Relaxed point defects in Al2BeO4 (Pnma)

Each is one defect in a periodic cell, named by the atoms that it adds and removes. Nearby atoms may have rearranged, and its site needn't be the most stable one. Unless it was free, the lattice is the bulk crystal's, which may come from another functional.

One interstitial Ne atom (Al32Be16NeO64, charge +2, atomic moments summing to 1.8 μB), loosely relaxed in r2SCAN:
113
Lattice="0 -5.4731 -8.8445 0 5.4731 -8.8445 9.4031 -5.4731 0" pbc="T T T"
Al 4.709 -2.727 -15.573
Al 2.08 -1.391 -15.594
Al 7.298 -4.117 -15.538
O 5.646 -4.12 -14.591
O 7.86 -5.534 -14.393
O 7.883 -2.666 -14.403
O 2.997 -2.575 -14.399
O 0.618 -1.357 -14.417
O 3.171 -0.058 -14.32
O 0.859 1.368 -14.203
Be 3.208 -1.307 -13.403
Al 2.47 -4.133 -13.306
Ne 4.703 -2.729 -13.266
Al 0 0 -13.264
Al 6.936 -1.338 -13.224
Be 6.185 -4.164 -13.122
O 8.544 -6.84 -12.324
O 6.232 -5.414 -12.208
O 8.785 -4.115 -12.111
O 6.405 -2.895 -12.13
O 1.521 -2.806 -12.126
O 1.543 0.062 -12.137
O 3.846 -4.156 -11.953
O 3.756 -1.35 -11.937
Be 0.853 -4.097 -11.339
Be 0.883 1.354 -11.342
Al 4.673 0.002 -11.054
Al 4.745 -5.511 -11.038
Al 4.695 -2.744 -10.956
Al 2.106 -1.354 -10.989
Al 7.323 -4.081 -10.935
Be 8.526 -6.844 -10.762
Be 8.547 -1.361 -10.753
O 5.566 -4.123 -10.099
O 5.548 1.352 -10.13
O 7.869 -8.126 -9.983
O 7.865 -5.56 -9.966
O 0.611 -1.364 -9.967
O 7.866 -0.083 -9.992
O 0.637 4.107 -9.986
O 5.34 -6.854 -9.907
O 3.156 -5.558 -9.909
O 3.149 -2.641 -9.873
O 7.882 -2.637 -9.944
O 5.326 -1.368 -9.912
O 3.157 -0.075 -9.884
O 3.169 2.822 -9.915
O 0.851 -4.099 -9.786
O 0.841 1.358 -9.787
Be 3.838 -6.845 -9.145
Be 3.83 -1.343 -9.107
Al 2.551 1.37 -8.86
Al 6.86 -6.847 -8.837
Al 2.543 -4.098 -8.848
Al 0 -2.736 -8.842
Al 6.852 -1.368 -8.824
Al 0.002 0 -8.823
Al 0 2.737 -8.842
Be 5.574 1.345 -8.577
Be 5.565 -4.099 -8.539
O 8.552 -6.846 -7.897
O 8.562 -1.357 -7.897
O 6.254 -8.304 -7.811
O 6.247 -5.386 -7.775
O 4.063 -4.09 -7.777
O 6.234 -2.82 -7.769
O 6.246 0.077 -7.799
O 4.077 1.37 -7.771
O 8.792 -9.581 -7.716
O 1.538 -5.385 -7.719
O 8.766 -4.106 -7.698
O 1.534 -2.819 -7.701
O 1.536 0.085 -7.692
O 1.521 2.638 -7.741
O 3.837 -6.821 -7.584
O 3.856 -1.35 -7.554
Be 0.877 -4.101 -6.921
Be 0.857 1.363 -6.931
Al 2.138 -1.37 -6.657
Al 4.657 -5.432 -6.646
Al 7.263 -4.094 -6.617
Al 4.706 -2.721 -6.628
Al 4.731 0 -6.63
Be 8.551 -6.847 -6.345
Be 8.52 -1.352 -6.342
O 5.561 -6.786 -5.735
O 5.542 -4.104 -5.697
O 7.877 -5.558 -5.561
O 7.857 -2.645 -5.56
O 0.64 -1.365 -5.556
O 3.165 -2.619 -5.494
O 5.34 -1.368 -5.484
O 3.208 -0.034 -5.464
O 0.816 1.368 -5.368
Be 3.847 -1.347 -4.705
Al 2.56 -4.037 -4.432
Al 0.022 -2.739 -4.415
Al 9.381 -2.732 -4.425
Al 6.844 -1.434 -4.409
Al 0 0 -4.42
Be 5.556 -4.124 -4.135
O 8.587 -6.84 -3.471
O 6.195 -5.439 -3.377
O 4.063 -4.103 -3.355
O 8.764 -4.107 -3.284
O 6.238 -2.851 -3.346
O 1.546 -2.827 -3.28
O 1.527 0.087 -3.279
O 3.862 -1.367 -3.142
Al 7.265 -4.101 -2.183
Al 4.698 -2.75 -2.211
Al 2.14 -1.378 -2.223
Al 9.401 -5.472 -0.016

One interstitial Ne atom (Al32Be16NeO64, charge -2), loosely relaxed in r2SCAN:
113
Lattice="0 -5.4731 -8.8445 0 5.4731 -8.8445 9.4031 -5.4731 0" pbc="T T T"
Al 7.279 -4.105 -15.486
Al 4.744 -2.749 -15.524
Al 2.165 -1.398 -15.522
O 5.589 -4.116 -14.565
O 7.838 -5.534 -14.461
O 3.277 -2.693 -14.466
O 0.542 -1.363 -14.49
O 7.875 -2.683 -14.408
O 5.386 -1.376 -14.369
O 3.205 -0.097 -14.354
O 0.858 1.335 -14.201
Be 3.934 -1.429 -13.592
Al 9.334 -5.468 -13.286
Al 6.863 -1.385 -13.243
Al 2.566 -4.268 -13.102
Ne 2.071 -1.682 -13.066
Be 5.642 -4.122 -12.99
O 8.382 -6.754 -12.409
O 6.272 -5.401 -12.19
O 4.222 -4.176 -12.234
O 6.272 -2.832 -12.194
O 8.765 -4.093 -12.127
O 3.943 -1.381 -11.992
O 1.505 0.132 -12.048
O 0.723 -2.362 -11.58
Be 1.246 -3.793 -11.345
Be 0.842 1.374 -11.326
Al 4.745 -5.5 -11.073
Al 4.702 -2.773 -11.084
Al 4.739 -0.029 -11.062
Al 7.285 -4.142 -11.018
Be 8.84 -7.093 -10.907
Al 2.083 -1.286 -10.9
Be 8.551 -1.377 -10.776
O 5.562 -4.117 -10.108
O 5.585 1.35 -10.129
O 7.948 -8.142 -9.997
O 7.876 -2.656 -9.978
O 7.888 -0.095 -9.991
O 0.642 4.082 -9.979
O 5.364 -6.865 -9.93
O 3.201 -5.579 -9.938
O 7.887 -5.528 -9.936
O 3.194 -2.634 -9.893
O 5.355 -1.383 -9.902
O 3.203 -0.08 -9.902
O 3.187 2.803 -9.923
O 0.919 -4.107 -9.774
O 0.848 1.388 -9.759
O 0.736 -1.26 -9.674
Be 3.863 -6.848 -9.165
Be 3.883 -1.375 -9.125
Al 6.906 -6.831 -8.889
Al 0.033 -5.464 -8.882
Al 2.584 -4.127 -8.878
Al 9.356 -5.435 -8.782
Al 0.049 -2.723 -8.798
Al 6.86 -1.38 -8.833
Al 2.557 1.365 -8.845
Al 0.003 2.747 -8.836
Be 5.59 -4.109 -8.554
Be 5.593 1.345 -8.573
O 8.52 -6.851 -7.871
O 8.551 -1.356 -7.927
O 6.266 -8.311 -7.811
O 6.247 -5.388 -7.779
O 4.085 -4.111 -7.783
O 6.233 -2.823 -7.773
O 6.242 0.068 -7.792
O 4.103 1.351 -7.812
O 8.804 -9.587 -7.711
O 1.566 -5.41 -7.714
O 8.77 -4.074 -7.678
O 1.571 -2.849 -7.662
O 1.545 2.662 -7.718
O 3.895 -6.833 -7.617
O 3.858 -1.374 -7.568
O 1.558 0.136 -7.648
Be 0.902 -4.136 -6.92
Be 0.888 1.397 -6.885
Al 4.72 -5.483 -6.651
Al 7.263 -4.122 -6.597
Al 4.699 -2.748 -6.633
Al 2.134 -1.357 -6.639
Al 4.702 0.003 -6.631
Be 8.498 -1.363 -6.364
Be 8.516 -6.861 -6.329
O 5.549 -4.117 -5.694
O 7.85 -5.592 -5.569
O 7.804 -2.642 -5.588
O 0.605 -1.405 -5.604
O 3.176 -2.681 -5.485
O 5.322 -1.376 -5.499
O 3.181 -0.119 -5.499
O 0.779 1.378 -5.359
Be 3.823 -1.394 -4.713
Al 2.56 -4.13 -4.416
Al 9.282 -2.78 -4.382
Al 0.019 -2.741 -4.424
Al 6.799 -1.368 -4.413
Al 0.008 -0.013 -4.391
Be 5.579 -4.129 -4.129
O 8.53 -6.886 -3.489
O 6.233 -5.413 -3.355
O 8.646 -4.179 -3.385
O 6.218 -2.841 -3.359
O 1.494 -0.268 -3.412
O 4.077 -4.133 -3.346
O 1.548 -2.881 -3.283
O 3.892 -1.407 -3.155
Al 2.139 -1.426 -2.253
Al 7.303 -4.124 -2.209
Al 4.721 -2.763 -2.219

One interstitial Ne atom (Al32Be16NeO64, charge -1, atomic moments summing to 0.5 μB), loosely relaxed in r2SCAN:
113
Lattice="0 -5.4731 -8.8445 0 5.4731 -8.8445 9.4031 -5.4731 0" pbc="T T T"
Al 7.28 -4.108 -15.47
Al 4.761 -2.747 -15.537
Al 2.163 -1.387 -15.542
O 5.589 -4.117 -14.561
O 3.292 -2.721 -14.467
O 0.542 -1.361 -14.496
O 7.838 -5.543 -14.429
O 7.885 -2.67 -14.403
O 5.392 -1.376 -14.369
O 3.214 -0.097 -14.36
O 0.863 1.345 -14.193
Be 3.954 -1.41 -13.592
Al 9.347 -5.461 -13.273
Al 2.643 -4.185 -13.301
Al 0.012 2.731 -13.262
Al 6.867 -1.381 -13.239
Ne 2.092 -1.638 -13.106
Be 5.633 -4.114 -12.986
O 8.441 -6.783 -12.38
O 6.259 -5.396 -12.187
O 4.173 -4.152 -12.223
O 6.268 -2.828 -12.195
O 8.766 -4.089 -12.121
O 3.939 -1.378 -11.992
O 1.51 0.143 -12.046
O 0.866 -2.516 -11.646
Be 0.914 -4.07 -11.346
Be 0.849 1.394 -11.325
Al 4.732 -5.487 -11.069
Al 4.718 -2.759 -11.075
Al 4.73 -0.021 -11.058
Al 7.284 -4.143 -11.004
Be 8.925 -7.188 -10.921
Al 2.102 -1.31 -10.915
Be 8.543 -1.378 -10.764
O 5.551 -4.11 -10.111
O 5.577 1.353 -10.127
O 7.964 -8.158 -10.01
O 7.873 -2.653 -9.975
O 7.877 -0.097 -9.982
O 0.636 4.088 -9.97
O 5.357 -6.858 -9.934
O 3.191 -5.57 -9.934
O 7.856 -5.499 -9.903
O 3.173 -2.649 -9.921
O 5.347 -1.384 -9.901
O 3.192 -0.091 -9.903
O 3.183 2.809 -9.923
O 0.875 -4.138 -9.752
O 0.688 -1.285 -9.759
O 0.849 1.387 -9.762
Be 3.863 -6.847 -9.162
Be 3.872 -1.385 -9.13
Al 6.905 -6.814 -8.897
Al 2.573 -4.126 -8.877
Al 2.56 1.365 -8.851
Al 9.349 -5.44 -8.808
Al 0.03 -2.737 -8.785
Al 6.855 -1.385 -8.831
Al 0 2.74 -8.835
Be 5.587 -4.111 -8.555
Be 5.6 1.346 -8.573
O 8.535 -6.853 -7.872
O 8.543 -1.368 -7.915
O 6.275 -8.31 -7.814
O 6.244 -5.389 -7.771
O 4.08 -4.109 -7.788
O 6.236 -2.827 -7.77
O 6.249 0.066 -7.786
O 4.106 1.347 -7.813
O 8.799 -9.595 -7.685
O 1.562 -5.406 -7.707
O 8.776 -4.08 -7.67
O 1.559 -2.844 -7.673
O 1.548 0.113 -7.666
O 1.549 2.655 -7.716
O 3.891 -6.837 -7.612
O 3.861 -1.382 -7.574
Be 0.9 -4.135 -6.911
Be 0.878 1.387 -6.904
Al 4.721 -5.48 -6.654
Al 2.141 -1.368 -6.655
Al 7.258 -4.12 -6.606
Al 4.704 -2.753 -6.635
Al 4.722 -0.008 -6.646
Be 8.493 -1.364 -6.356
Be 8.524 -6.853 -6.33
O 5.552 -4.117 -5.693
O 7.869 -5.576 -5.561
O 7.817 -2.654 -5.569
O 0.634 -1.381 -5.567
O 3.177 -2.676 -5.491
O 5.328 -1.378 -5.495
O 3.181 -0.126 -5.512
O 0.819 1.385 -5.352
Be 3.84 -1.4 -4.717
Al 2.565 -4.12 -4.422
Al 9.299 -2.763 -4.413
Al 6.813 -1.362 -4.393
Al 0.008 -0.014 -4.412
Be 5.579 -4.121 -4.13
O 8.552 -6.867 -3.481
O 6.241 -5.405 -3.352
O 6.226 -2.836 -3.352
O 8.702 -4.183 -3.332
O 4.077 -4.124 -3.348
O 1.539 -2.821 -3.283
O 1.482 -0.014 -3.267
O 3.865 -1.386 -3.158
Al 7.28 -4.131 -2.198
Al 4.712 -2.753 -2.218
Al 2.139 -1.384 -2.228
Al 0.011 -0.008 -0.001

One interstitial Ne atom (Al32Be16NeO64, charge +1, atomic moments summing to 0.9 μB), loosely relaxed in r2SCAN:
113
Lattice="0 -5.4731 -8.8445 0 5.4731 -8.8445 9.4031 -5.4731 0" pbc="T T T"
Al 4.712 -2.72 -15.6
Al 2.093 -1.399 -15.59
Al 7.278 -4.1 -15.46
O 5.562 -4.051 -14.542
O 7.872 -5.543 -14.394
O 3.054 -2.596 -14.377
O 7.912 -2.646 -14.387
O 0.641 -1.356 -14.411
O 3.178 -0.08 -14.296
O 0.874 1.367 -14.197
Ne 4.885 -2.138 -13.358
Al 9.401 -8.206 -13.262
Al 9.399 -5.466 -13.26
Al 2.569 -4.12 -13.288
Be 3.078 -1.324 -13.341
Al 7.003 -1.345 -13.235
Be 5.649 -4.141 -12.948
O 8.563 -6.841 -12.318
O 6.249 -5.418 -12.175
O 4.102 -4.08 -12.196
O 8.806 -4.108 -12.108
O 6.368 -2.87 -12.112
O 1.544 -2.789 -12.126
O 1.548 0.056 -12.135
O 3.697 -1.336 -11.884
Be 0.879 -4.092 -11.339
Be 0.882 1.358 -11.34
Al 4.667 -0.001 -11.052
Al 4.714 -5.473 -11.049
Al 7.294 -4.097 -11.007
Al 4.695 -2.749 -10.997
Al 2.109 -1.36 -10.949
Be 8.534 -6.838 -10.757
Be 8.551 -1.367 -10.745
O 5.55 -4.117 -10.087
O 5.557 1.344 -10.137
O 7.873 -8.122 -9.982
O 7.868 -5.556 -9.967
O 7.883 -2.646 -9.953
O 0.612 -1.365 -9.953
O 7.865 -0.082 -9.986
O 0.642 4.112 -9.982
O 5.335 -6.847 -9.906
O 3.172 -5.547 -9.919
O 3.159 -2.652 -9.866
O 5.323 -1.367 -9.909
O 3.155 -0.07 -9.862
O 3.171 2.825 -9.918
O 0.847 -4.096 -9.779
O 0.845 1.36 -9.783
Be 3.832 -6.831 -9.155
Be 3.839 -1.354 -9.106
Al 2.551 -4.102 -8.859
Al 2.552 1.376 -8.862
Al 9.399 -8.209 -8.824
Al 6.86 -6.862 -8.846
Al 9.392 -5.467 -8.821
Al 9.397 -2.737 -8.846
Al 6.849 -1.369 -8.822
Be 5.591 1.332 -8.578
Be 5.557 -4.078 -8.539
O 8.551 -6.844 -7.888
O 8.562 -1.359 -7.895
O 6.261 -8.333 -7.831
O 6.269 -5.394 -7.771
O 4.065 -4.081 -7.77
O 6.239 -2.819 -7.764
O 6.238 0.073 -7.765
O 4.075 1.373 -7.786
O 8.782 -9.578 -7.694
O 1.539 -5.382 -7.712
O 8.775 -4.098 -7.69
O 1.536 -2.82 -7.695
O 1.529 0.086 -7.693
O 1.524 2.639 -7.737
O 3.817 -6.813 -7.589
O 3.864 -1.352 -7.554
Be 0.875 -4.1 -6.916
Be 0.868 1.363 -6.918
Al 2.153 -1.363 -6.655
Al 4.612 -5.405 -6.64
Al 7.28 -4.093 -6.594
Al 4.722 -2.704 -6.619
Al 4.716 0.021 -6.62
Be 8.583 -6.831 -6.333
Be 8.526 -1.353 -6.335
O 5.73 -6.694 -5.977
O 5.546 -4.092 -5.697
O 7.871 -2.642 -5.551
O 7.938 -5.53 -5.539
O 3.183 -2.633 -5.492
O 0.667 -1.368 -5.549
O 5.346 -1.348 -5.475
O 3.188 -0.063 -5.491
O 0.863 1.382 -5.355
Be 3.848 -1.349 -4.707
Al 2.57 -4.042 -4.426
Al 0.037 -2.74 -4.41
Al 6.852 -1.381 -4.388
Al 0.053 0.012 -4.414
Be 5.563 -4.125 -4.133
O 8.623 -6.831 -3.461
O 6.19 -5.46 -3.405
O 4.071 -4.098 -3.348
O 8.788 -4.104 -3.27
O 6.251 -2.851 -3.346
O 1.561 -2.826 -3.276
O 1.565 0.105 -3.279
O 3.865 -1.362 -3.147
Al 7.275 -4.095 -2.186
Al 4.709 -2.738 -2.21
Al 2.154 -1.361 -2.221
Al 9.398 -5.469 -0.002

One interstitial Ne atom (Al80Be40NeO160), relaxed in r2SCAN:
281
Lattice="-9.4031 -5.4731 8.8445 9.4031 -5.4731 8.8445 0 5.4731 13.2668" pbc="T T T"
Be -0.872 -1.366 2.506
O 0.628 -1.366 3.278
Al -0.002 -2.724 4.424
Al -2.563 -1.37 4.449
Al -0.001 0.003 4.425
O -0.852 -1.361 5.366
O -3.172 -2.821 5.501
O 1.522 -2.78 5.557
O 1.537 0.092 5.558
O -0.627 1.369 5.569
Be 0.873 1.372 6.342
Al -4.704 -2.737 6.635
Al 4.704 -2.737 6.637
Al 2.138 -1.355 6.614
Al -2.148 -4.097 6.662
Be -0.871 -1.367 6.93
O -3.854 -4.104 7.578
O 5.558 -4.105 7.579
O -1.539 -2.648 7.716
O 0.63 -1.364 7.706
O -1.531 -0.084 7.714
O 3.165 -2.654 7.769
O -4.072 -1.372 7.779
O 3.164 -0.085 7.77
O 0.838 -4.085 7.93
O 0.852 1.368 7.904
Be 3.829 -1.37 8.551
Al -6.84 -4.108 8.824
Al 2.56 -4.099 8.829
Al 0.001 0.002 8.847
Al 0.007 2.737 8.846
Al -0.009 -5.466 8.858
Al -0.004 -2.728 8.859
Al -2.563 -1.368 8.868
Be -3.831 -4.103 9.14
Be 5.576 -4.108 9.14
O -0.851 -1.363 9.79
O -3.166 -5.385 9.923
O 6.24 -5.391 9.925
O -5.331 -4.105 9.913
O 4.074 -4.106 9.913
O -3.168 -2.82 9.923
O 6.237 -2.823 9.921
O -3.166 0.082 9.922
O -7.866 -5.394 9.98
O 1.534 -5.385 9.985
O -0.633 -4.102 10
O 1.534 -2.817 9.99
O 1.537 0.085 9.982
O -0.625 1.37 9.989
O -5.55 -1.371 10.116
O 3.851 -1.37 10.112
Be -8.532 -4.112 10.764
Be 0.871 -4.102 10.769
Be 0.874 1.37 10.764
Al 2.138 -1.367 11.036
Al -4.701 -5.472 11.056
Al 4.704 -5.474 11.06
Al -2.142 -4.104 11.082
Al 7.266 -4.107 11.078
Al -4.702 -2.737 11.057
Al 4.703 -2.737 11.053
Al -4.701 0 11.058
Al 4.701 -0.002 11.05
Al -2.134 1.367 11.077
Be -0.873 -6.837 11.356
Be -0.876 -1.367 11.35
O -3.855 -4.104 11.999
O 5.554 -4.106 11.993
O 0.63 -6.838 12.127
O -1.536 -5.554 12.139
O 7.869 -5.557 12.133
O -1.541 -2.652 12.129
O 7.87 -2.656 12.132
O 0.625 -1.367 12.126
O -1.539 -0.081 12.127
O -1.531 2.818 12.138
O 0.633 4.102 12.126
O -4.07 -6.837 12.201
O 5.331 -6.841 12.204
O -6.236 -5.553 12.19
O 3.165 -5.559 12.191
O -6.238 -2.652 12.192
O 3.17 -2.652 12.188
O -4.076 -1.368 12.2
O 5.336 -1.369 12.192
O 3.169 -0.085 12.186
O -8.554 -4.106 12.326
O 0.846 -4.107 12.33
O 0.848 1.37 12.325
Be -5.57 -6.833 12.975
Be 3.829 -6.84 12.978
Be -5.577 -1.367 12.974
Be 3.84 -1.369 12.962
Al -6.842 -4.104 13.246
Al 2.567 -4.107 13.241
Al 2.568 1.371 13.24
Al 0.002 -8.206 13.271
Al -2.561 -6.84 13.292
Al 0.001 -5.472 13.274
Al -0.01 -2.738 13.264
Al -2.57 -1.368 13.285
Al 6.844 -1.37 13.283
Al -0.009 0.002 13.263
Al 0.004 2.735 13.272
Al 0.003 5.47 13.268
Be -3.834 -4.105 13.561
Be 5.585 -4.116 13.553
Be -3.832 1.368 13.563
O -0.849 -6.839 14.212
O -0.877 -1.367 14.188
O -0.846 4.102 14.212
O -3.163 -8.291 14.346
O -3.168 -5.387 14.346
O 6.244 -5.395 14.343
O -5.334 -4.106 14.335
O 4.086 -4.116 14.317
O -3.172 -2.822 14.343
O 6.249 -2.829 14.332
O -3.172 0.085 14.345
O 4.087 1.38 14.316
O 1.537 -8.293 14.405
O 1.537 -5.386 14.408
O -0.629 -4.099 14.42
O -7.868 -2.819 14.402
O 1.54 -2.826 14.385
O 1.541 0.09 14.383
O -0.628 1.364 14.42
O -3.165 2.649 14.35
O 1.539 2.649 14.407
O -5.549 -6.841 14.538
O 3.85 -6.842 14.54
O -5.554 -1.368 14.536
O 3.867 -1.368 14.518
Be 0.876 -4.1 15.189
Be 0.877 1.364 15.189
Al 2.141 -1.367 15.382
Al -2.132 -9.578 15.5
Al 2.14 -6.842 15.459
Al -4.705 -5.475 15.479
Al 4.706 -5.475 15.478
Al -2.148 -4.111 15.501
Al 7.272 -4.11 15.503
Al -4.706 -2.737 15.478
Al 4.726 -2.748 15.453
Al -7.264 -1.369 15.458
Al -4.706 0 15.48
Al 4.727 0.011 15.453
Al -2.148 1.373 15.502
Al 2.141 4.105 15.459
Be -0.873 -6.846 15.772
Be -0.922 -1.368 15.751
O -3.861 -4.108 16.419
O 5.572 -4.114 16.414
O 0.524 -1.368 16.433
O -3.861 1.37 16.423
O 0.627 -6.845 16.545
O -1.535 -8.128 16.556
O 3.166 -8.131 16.614
O -4.073 -6.843 16.623
O -1.536 -5.562 16.554
O 3.167 -5.569 16.618
O -6.241 -2.652 16.613
O -1.576 -2.66 16.561
O 3.253 -2.712 16.568
O 7.88 -2.655 16.556
O -4.083 -1.369 16.623
O 5.382 -1.368 16.596
O -6.24 -0.083 16.615
O -1.576 -0.077 16.562
O 3.251 -0.025 16.565
O -1.535 2.823 16.555
O 3.169 2.832 16.617
O 0.85 -9.581 16.749
O 0.853 -4.097 16.758
O 0.853 1.36 16.758
Be 3.832 -6.85 17.398
Be -5.579 -1.368 17.397
Be 3.952 -1.372 17.369
Al -0.001 -8.216 17.691
Al -2.565 -6.846 17.714
Al -0.003 -5.488 17.689
Al -6.84 -4.105 17.668
Al 2.569 -4.134 17.683
Al -0.048 -2.764 17.691
Al -2.582 -1.369 17.711
Ne 2.099 -1.368 17.75
Al 6.864 -1.368 17.714
Al -0.047 0.027 17.691
Al 2.57 1.397 17.683
Be -3.832 -4.105 17.981
Be 5.581 -4.107 17.978
Be -3.833 1.367 17.985
Be 5.582 1.371 17.979
O -0.854 -6.852 18.632
O -0.84 -1.368 18.63
O 8.563 -1.368 18.636
O -0.629 -9.584 18.835
O 1.535 -8.305 18.825
O -3.172 -5.391 18.764
O 1.52 -5.431 18.823
O -5.332 -4.104 18.756
O -0.655 -4.136 18.831
O 4.08 -4.108 18.763
O -7.864 -2.821 18.826
O -3.171 -2.819 18.767
O 6.252 -2.827 18.764
O -7.865 0.085 18.828
O -3.171 0.082 18.771
O 6.252 0.09 18.764
O -5.332 1.366 18.76
O -0.655 1.399 18.832
O 4.081 1.371 18.762
O 1.495 -2.922 18.939
O 1.496 0.185 18.939
O -5.551 -1.368 18.959
O 3.926 -1.369 18.971
Be 0.846 -4.165 19.636
Be 0.847 1.428 19.636
Al 2.138 -6.857 19.88
Al -2.147 -4.113 19.926
Al -4.703 -2.736 19.901
Al 4.722 -2.737 19.909
Al -7.263 -1.368 19.88
Al -4.704 0 19.904
Al 4.723 0 19.908
Al 2.138 -1.368 19.973
Be -0.871 -6.846 20.195
Be -0.868 -1.368 20.2
Be 8.535 -1.371 20.198
O -3.851 -4.106 20.837
O 5.556 -4.106 20.846
O 0.629 -6.847 20.972
O -1.536 -5.564 20.979
O 3.163 -5.556 21.035
O -6.237 -2.651 21.034
O -1.534 -2.655 20.976
O -4.073 -1.369 21.047
O 0.621 -1.368 21
O -6.236 -0.085 21.038
O -1.535 -0.082 20.977
O 7.872 -0.086 20.979
O 3.177 -2.644 21.054
O 5.348 -1.369 21.062
O 3.178 -0.092 21.054
O 0.837 -4.125 21.197
Be -5.573 -1.369 21.821
Be 3.855 -1.368 21.835
Al -0.001 -8.212 22.113
Al -0.003 -5.482 22.126
Al 2.559 -4.109 22.096
Al -0.009 -2.742 22.125
Al -2.564 -1.365 22.136
Al 6.849 -1.37 22.143
Be -3.817 -4.095 22.397
O -0.85 -6.846 23.058
O -0.856 -1.366 23.061
O -3.155 -5.381 23.177
O 4.07 -4.104 23.181
O -3.158 -2.815 23.185
O 1.535 -5.391 23.257
O -0.629 -4.106 23.268
O 1.534 -2.822 23.252
O -5.55 -1.367 23.383
O 3.855 -1.368 23.391
Be 0.875 -4.106 24.038
Al -4.696 -2.734 24.322
Al 4.698 -2.737 24.329
Al 2.138 -1.366 24.305
Al -2.132 -4.099 24.352
Be -0.865 -6.842 24.619
O -3.83 -4.095 25.259
O 0.635 -6.841 25.394
O -1.524 -5.556 25.402
O -1.53 -2.648 25.405
O 3.165 -2.65 25.462
O 0.853 -4.102 25.598
Al 0.007 -5.472 26.537
Al 2.564 -4.103 26.514
O -0.624 -4.103 27.68
Be 0.875 -4.104 28.455
